Relaxed surfaces of BiCuS2 (Pnma)

Miller indices refer to the conventional cell with roughly a = 6.1 Å, b = 3.9 Å, c = 14.5 Å. A slab's termination, or an adsorbate's site, needn't be the most stable one. Unless it was free, the lattice is the bulk crystal's, which may come from another functional.

A (211) slab (20 Bi, 20 Cu and 40 S atoms), relaxed in r2SCAN+D4 with the first 32 atoms held:
80
Lattice="9.943 0 0 3.0482 14.5818 0 0 0 27.4472" pbc="T T F"
Cu 9.319 12.657 11.492
S 0.901 1.994 11.643
Cu 7.845 5.355 11.555
S 9.83 10.452 11.773
Bi 6.233 1.408 12.005
S 4.859 12.424 12.105
Bi 7.883 8.673 12.161
S 5.872 6.278 12.364
S 3.272 9.108 12.695
Bi 11.205 6.713 12.899
S 4.286 2.962 12.954
Bi 12.854 13.978 13.054
S 9.257 4.934 13.286
S 8.244 13.392 13.417
Cu 11.242 10.031 13.505
Cu 9.769 2.729 13.568
Cu 4.797 4.953 13.942
Cu 6.27 12.255 13.879
S 7.795 1.592 14.031
S 6.782 10.049 14.161
Bi 3.185 1.006 14.393
Bi 4.835 8.271 14.549
S 11.753 12.022 14.493
S 2.824 5.876 14.752
S 10.167 8.706 15.083
S 1.238 2.56 15.342
Bi 8.157 6.311 15.286
Bi 9.806 13.575 15.442
S 6.209 4.532 15.674
S 5.196 12.99 15.804
Cu 8.194 9.629 15.892
Cu 6.721 2.327 15.956
Bi 2.352 1.908 7.484
S 9.393 9.821 7.948
S 10.36 3.526 8.002
Bi 7.518 7.697 8.295
S 5.366 5.917 8.451
S 4.413 14.268 8.685
S 3.089 10.72 9.099
Cu 7.89 10.931 9.214
S 4 2.337 9.32
Cu 5.587 3.914 9.324
Cu 10.636 5.106 9.496
S 8.072 13.056 9.586
Bi 9.243 1.694 9.664
Bi 11.055 9.206 9.733
Cu 2.77 12.785 9.676
S 9.023 6.588 10.013
S 6.437 9.376 10.075
Bi 4.3 7.124 10.453
S 7.321 3.359 10.592
Bi 6.175 14.32 10.667
S 2.368 5.305 10.934
S 11.29 13.79 11.028
Cu 2.884 3.097 11.182
Cu 3.887 10.635 11.177
Cu 2.21 4.349 16.27
Cu 3.212 11.887 16.265
S 4.749 1.194 16.42
S 3.728 9.679 16.513
Bi 9.864 0.664 16.78
S 8.719 11.625 16.855
Bi 1.796 7.86 16.995
S 9.602 5.608 17.372
S 7.016 8.396 17.434
Bi 4.984 5.777 17.714
Cu 3.327 2.198 17.771
Bi 6.796 13.29 17.783
S 7.968 1.928 17.861
Cu 5.403 9.878 17.951
Cu 10.452 11.07 18.124
S 12.04 12.647 18.127
Cu 8.15 4.052 18.234
S 3.008 4.264 18.348
S 1.684 0.716 18.763
S 10.673 9.066 18.996
Bi 8.522 7.287 19.153
S 5.679 11.458 19.445
S 6.647 5.163 19.499
Bi 3.745 13.075 19.964

A (211) slab (32 Bi, 32 Cu and 64 S atoms), relaxed in r2SCAN+D4 with the first 32 atoms held:
128
Lattice="9.943 0 0 3.0482 14.5818 0 0 0 34.6102" pbc="T T F"
S 10.167 8.706 15.083
S 1.238 2.56 15.342
Bi 8.157 6.311 15.286
Bi 9.806 13.575 15.442
S 6.209 4.532 15.674
S 5.196 12.99 15.804
Cu 8.194 9.629 15.892
Cu 6.721 2.327 15.956
Cu 1.749 4.551 16.33
Cu 3.222 11.853 16.267
S 4.747 1.19 16.418
S 3.734 9.647 16.548
Bi 0.137 0.604 16.781
Bi 1.786 7.869 16.936
S 8.705 11.62 16.881
S 9.719 5.474 17.14
S 7.119 8.304 17.471
S 8.133 2.158 17.73
Bi 5.108 5.909 17.674
Bi 6.758 13.173 17.83
S 3.161 4.13 18.062
S 12.09 12.588 18.192
Cu 3.673 1.925 18.343
Cu 5.146 9.226 18.28
Cu 8.644 4.149 18.718
Cu 10.117 11.451 18.655
S 1.699 0.788 18.806
S 10.629 9.245 18.936
Bi 7.032 0.202 19.168
Bi 8.681 7.467 19.324
S 5.657 11.218 19.268
S 6.671 5.072 19.527
Bi 2.421 2.049 7.471
S 10.338 3.557 8.029
S 9.388 9.812 7.978
Bi 7.497 7.691 8.3
S 5.348 5.924 8.454
S 4.516 14.465 8.563
S 3.078 10.619 9.083
Cu 7.902 10.938 9.278
S 4.013 2.418 9.378
Cu 5.638 3.95 9.365
Cu 10.63 5.119 9.537
S 8.077 13.084 9.515
Bi 9.26 1.645 9.626
Bi 11.038 9.082 9.717
S 8.976 6.561 10.027
Cu 12.162 12.332 9.979
S 6.473 9.35 10.118
Bi 4.27 7.143 10.439
S 7.347 3.343 10.626
Bi 6.193 14.372 10.607
S 2.368 5.305 10.96
S 11.233 13.835 11.146
Cu 3.888 10.62 11.182
Cu 2.845 3.083 11.253
Cu 9.182 12.557 11.431
Cu 7.817 5.349 11.629
S 0.841 1.994 11.653
S 9.881 10.389 11.754
Bi 6.18 1.441 12.019
S 4.901 12.427 12.031
Bi 7.932 8.577 12.183
S 5.843 6.317 12.345
S 3.239 9.11 12.717
Bi 11.199 6.733 12.903
S 4.273 2.984 13.016
Bi 3.004 14.017 13.074
S 9.266 4.931 13.326
S 8.244 13.351 13.414
Cu 11.238 10.064 13.539
Cu 9.744 2.718 13.584
Cu 6.252 12.248 13.866
S 7.783 1.562 14.035
Cu 4.802 4.997 13.951
S 6.813 10.039 14.103
Bi 3.184 0.999 14.397
Bi 4.84 8.279 14.543
S 11.778 12.057 14.488
S 2.822 5.902 14.76
S 4.073 7.876 19.85
S 5.06 1.72 20.122
Bi 2.054 5.499 20.067
Bi 3.711 12.779 20.214
S 10.024 3.739 20.507
S 9.055 12.215 20.575
Cu 0.643 1.529 20.744
Cu 2.093 8.781 20.659
Cu 7.093 11.059 21.026
Cu 5.6 3.714 21.071
S 8.594 0.426 21.196
S 7.572 8.846 21.284
Bi 6.939 14.342 21.536
S 2.622 10.794 21.594
Bi 5.639 7.045 21.707
S 3.655 4.668 21.894
S 10.995 7.46 22.265
Bi 8.906 5.201 22.427
S 1.994 1.351 22.579
Bi 10.658 12.336 22.591
S 6.957 3.389 22.856
Cu 9.02 8.428 22.981
S 6.054 11.783 22.957
Cu 7.656 1.221 23.18
Cu 3.007 3.158 23.428
Cu 4.05 10.695 23.357
S 8.653 14.524 23.464
S 4.527 8.472 23.65
S 9.491 10.435 23.984
Bi 3.75 13.988 24.003
Bi 2.625 6.634 24.172
S 10.365 4.427 24.493
Cu 4.676 1.446 24.631
S 7.862 7.217 24.583
Bi 5.8 4.696 24.894
Bi 7.578 12.132 24.984
S 8.761 0.693 25.095
Cu 6.208 8.658 25.074
Cu 11.2 9.828 25.245
S 2.881 11.36 25.233
Cu 8.936 2.839 25.332
S 3.817 3.158 25.527
S 5.427 13.895 26.047
S 11.49 7.854 26.156
Bi 9.341 6.087 26.31
S 7.45 3.966 26.632
S 6.5 10.221 26.581
Bi 4.474 11.729 27.139

A (311) slab (24 Bi, 24 Cu and 48 S atoms), relaxed in r2SCAN+D4:
96
Lattice="13.2148 0 0 3.4402 14.4943 0 0 0 24.5865" pbc="T T F"
Bi 16.281 13.424 7.081
S 7.014 7.103 7.31
Bi 7.885 9.575 7.281
S 12.204 13.228 7.322
S 3.881 8.792 7.428
S 5.546 13.306 7.472
S 12.934 4.855 7.717
Bi 1.813 6.543 7.715
S 10.378 9.631 7.71
Bi 6.772 0.905 7.847
Cu 10.578 11.807 7.975
S 11.819 1.049 8.131
S 4.684 2.565 8.173
Cu 8.316 5.793 8.313
Cu 15.476 9.854 8.487
Cu 13.097 2.827 8.598
S 8.967 13.302 8.885
S 15.432 11.946 9.069
S 13.85 8.404 9.196
Cu 5.983 11.937 9.156
Bi 11.592 6.363 9.347
Bi 5.192 7.979 9.39
Bi 3.259 0.787 9.528
S 9.583 4.586 9.53
Bi 13.376 13.638 9.486
Cu 4.768 4.141 9.698
S 3.103 5.677 9.743
S 6.967 10.027 9.651
Cu 10.889 10.01 9.855
S 7.822 1.362 10.129
S 1.364 2.551 10.234
Cu 9.644 2.555 10.441
S 11.926 11.718 10.805
S 5.29 12.991 11.037
Cu 3.329 11.76 11.078
Bi 13.1 0.578 11.212
Cu 1.654 4.606 11.236
S 10.12 8.4 11.21
Bi 8.125 6.201 11.26
S 3.75 9.52 11.308
Bi 9.903 13.421 11.394
S 6.067 4.411 11.466
S 12.77 5.577 11.549
Bi 14.971 7.849 11.561
Cu 8.106 9.487 11.576
Cu 6.472 2.204 11.833
S 4.456 1.08 11.924
S 11.081 2.287 12.073
S 8.469 11.52 12.513
S 15.094 12.728 12.662
Cu 13.078 11.603 12.753
Cu 11.443 4.32 13.011
Bi 4.578 5.959 13.025
S 6.779 8.23 13.038
S 13.482 9.397 13.121
Bi 9.646 0.386 13.193
S 2.584 4.288 13.279
Bi 11.424 7.607 13.327
S 9.429 5.407 13.376
Cu 4.68 9.201 13.35
Bi 6.45 13.229 13.374
S 1.044 0.816 13.55
Cu 3.006 2.047 13.509
S 7.623 2.089 13.781
Cu 9.905 11.252 14.146
S 4.97 11.256 14.353
S 11.727 12.446 14.458
Cu 8.66 3.797 14.732
S 3.232 8.131 14.843
S 12.582 3.78 14.936
Cu 14.781 9.666 14.888
Bi 6.173 0.169 15.1
S 9.966 9.221 15.056
Bi 16.29 13.021 15.059
Bi 14.358 5.829 15.196
Bi 7.958 7.445 15.24
Cu 13.566 1.87 15.431
S 5.7 5.403 15.39
S 4.118 1.861 15.518
S 10.582 0.506 15.701
Cu 6.452 10.98 15.989
Cu 4.074 3.953 16.099
Cu 11.233 8.015 16.274
S 14.865 11.242 16.413
S 7.73 12.759 16.456
Cu 8.971 2 16.612
Bi 12.778 12.902 16.74
S 9.172 4.176 16.877
Bi 4.522 7.264 16.871
S 6.616 8.952 16.87
S 0.788 0.502 17.114
S 2.454 5.015 17.158
S 7.345 0.58 17.265
Bi 11.665 4.232 17.305
S 12.535 6.704 17.276
Bi 3.268 0.384 17.506

A (310) slab (24 Bi, 24 Cu and 48 S atoms), relaxed in r2SCAN+D4:
96
Lattice="13.2148 0 0 0 14.3793 0 0 0 26.0084" pbc="T T F"
S 0.231 8.67 7.399
S 9.521 4.597 7.704
Bi 11.636 6.477 7.662
Bi 9.421 12.827 7.906
S 5.421 13.041 8.098
Cu 11.945 10.175 8.168
S 11.918 12.362 8.188
Bi 3.269 0.703 8.463
S 1.175 2.41 8.561
S 8.772 0.729 8.861
Cu 9.811 2.769 8.86
S 10.304 8.653 8.923
Cu 3.737 11.807 8.914
S 3.767 9.634 8.987
Bi 8.08 6.139 9.151
S 5.99 4.581 9.44
Bi 1.7 8.257 9.417
Cu 1.235 4.201 9.831
S 12.779 5.721 9.772
S 2.058 13.126 9.772
Cu 8.429 9.497 9.854
Bi 13 0.834 10.137
S 8.537 11.693 10.068
Cu 12.459 11.657 10.252
Bi 6.542 13.569 10.257
S 4.437 1.413 10.623
S 11.115 2.636 10.659
Cu 6.163 2.823 10.744
S 6.685 8.556 10.884
Bi 4.708 6.29 11.001
S 0.232 9.824 11.016
Cu 4.612 9.699 11.098
Bi 11.413 8.084 11.282
Cu 11.355 4.801 11.35
S 9.277 5.782 11.436
S 2.664 4.58 11.468
S 5.101 11.836 11.81
S 11.633 13.02 11.835
Bi 9.636 0.798 11.856
Cu 9.618 11.926 12.079
Cu 3.061 2.445 12.204
Bi 3.085 13.527 12.205
S 0.998 1.396 12.383
S 7.583 2.559 12.393
S 3.355 8.624 12.745
S 9.961 9.741 12.694
Bi 1.348 6.391 12.925
Cu 7.935 4.716 12.994
Cu 1.293 9.664 13.015
Bi 7.88 7.989 13.083
S 12.482 4.639 13.315
S 5.873 5.755 13.264
S 1.646 11.821 13.615
S 8.23 12.983 13.625
Bi 6.144 0.852 13.804
Cu 6.167 11.934 13.804
Cu 12.825 2.454 13.93
S 10.811 1.359 14.173
S 4.128 2.543 14.198
Bi 12.808 13.582 14.152
S 6.565 9.799 14.541
S 13.166 8.597 14.572
Bi 11.03 6.295 14.727
Cu 11.088 9.579 14.658
Cu 4.617 4.68 14.91
S 8.997 4.556 14.992
Bi 4.52 8.089 15.007
S 2.544 5.823 15.125
Cu 3.065 11.556 15.265
S 11.328 11.743 15.349
S 4.792 12.966 15.386
Bi 2.687 0.811 15.751
Cu 9.985 2.722 15.757
S 0.692 2.686 15.941
Bi 9.444 13.546 15.871
S 7.171 1.253 16.236
Cu 0.8 4.883 16.155
S 9.664 8.658 16.236
Cu 7.994 10.178 16.177
Bi 7.529 6.123 16.592
S 3.238 9.799 16.569
Bi 1.149 8.241 16.857
S 5.462 4.745 17.021
Cu 5.491 2.572 17.095
S 12.139 5.727 17.086
Cu 12.633 11.611 17.149
S 0.457 13.65 17.147
S 8.054 11.97 17.447
Bi 5.96 13.677 17.546
S 10.525 2.017 17.82
Cu 10.498 4.204 17.84
S 3.808 1.338 17.91
Bi 13.023 1.552 18.102
Bi 10.807 7.902 18.346
S 12.922 9.783 18.305
S 8.998 5.71 18.61

A (210) slab (20 Bi, 20 Cu and 40 S atoms), relaxed in r2SCAN+D4:
80
Lattice="9.943 0 0 0 14.3793 0 0 0 26.7101" pbc="T T F"
S 0.249 8.514 7.309
S 5.22 13.055 7.309
Bi 3.355 0.727 7.96
Bi 8.327 6.463 7.96
S 3.837 9.573 8.326
S 8.808 11.996 8.326
S 1.164 2.414 8.382
S 6.135 4.776 8.382
Cu 8.697 9.832 8.369
Cu 3.726 11.737 8.369
Bi 1.908 8.152 9.16
Bi 6.88 13.417 9.16
S 7.258 8.399 9.45
S 2.287 13.17 9.45
Cu 6.446 3.007 9.639
Cu 1.475 4.183 9.639
S 4.794 1.51 9.898
S 9.765 5.679 9.898
Bi 0.086 0.875 10.128
Bi 5.057 6.314 10.128
Cu 4.669 9.962 10.353
Cu 9.64 11.607 10.353
S 8.136 2.608 11
S 3.165 4.581 11
S 0.742 9.74 10.978
S 5.713 11.829 10.978
Bi 8.726 7.985 11.607
Bi 3.755 13.584 11.607
Cu 3.64 2.445 11.676
Cu 8.612 4.744 11.676
S 4.05 8.628 12.078
S 9.022 12.941 12.078
S 1.64 1.399 12.16
S 6.611 5.791 12.16
Bi 7.033 0.886 12.687
Bi 2.062 6.304 12.687
Cu 2.107 9.671 12.788
Cu 7.079 11.898 12.788
S 7.6 9.735 13.264
S 2.629 11.834 13.264
S 5.065 2.545 13.446
S 0.093 4.644 13.446
Cu 0.615 2.482 13.922
Cu 5.586 4.708 13.922
Bi 5.632 8.075 14.023
Bi 0.66 13.494 14.023
S 1.082 8.589 14.55
S 6.054 12.98 14.55
S 8.614 1.438 14.632
S 3.643 5.751 14.632
Cu 9.025 9.635 15.034
Cu 4.053 11.934 15.034
Bi 3.938 0.795 15.103
Bi 8.91 6.394 15.103
S 1.98 2.551 15.732
S 6.951 4.639 15.732
S 4.528 9.798 15.71
S 9.5 11.771 15.71
Cu 7.996 2.772 16.357
Cu 3.025 4.418 16.357
Bi 2.636 8.065 16.582
Bi 7.607 13.504 16.582
S 7.871 8.7 16.812
S 2.9 12.869 16.812
Cu 6.219 10.197 17.071
Cu 1.247 11.372 17.071
S 5.407 1.209 17.26
S 0.435 5.981 17.26
Bi 0.813 0.963 17.55
Bi 5.785 6.227 17.55
Cu 3.968 2.642 18.341
Cu 8.939 4.547 18.341
S 1.558 9.604 18.328
S 6.53 11.965 18.328
S 8.828 2.384 18.384
S 3.856 4.806 18.384
Bi 9.31 7.917 18.75
Bi 4.338 13.652 18.75
S 2.473 1.324 19.401
S 7.445 5.866 19.401
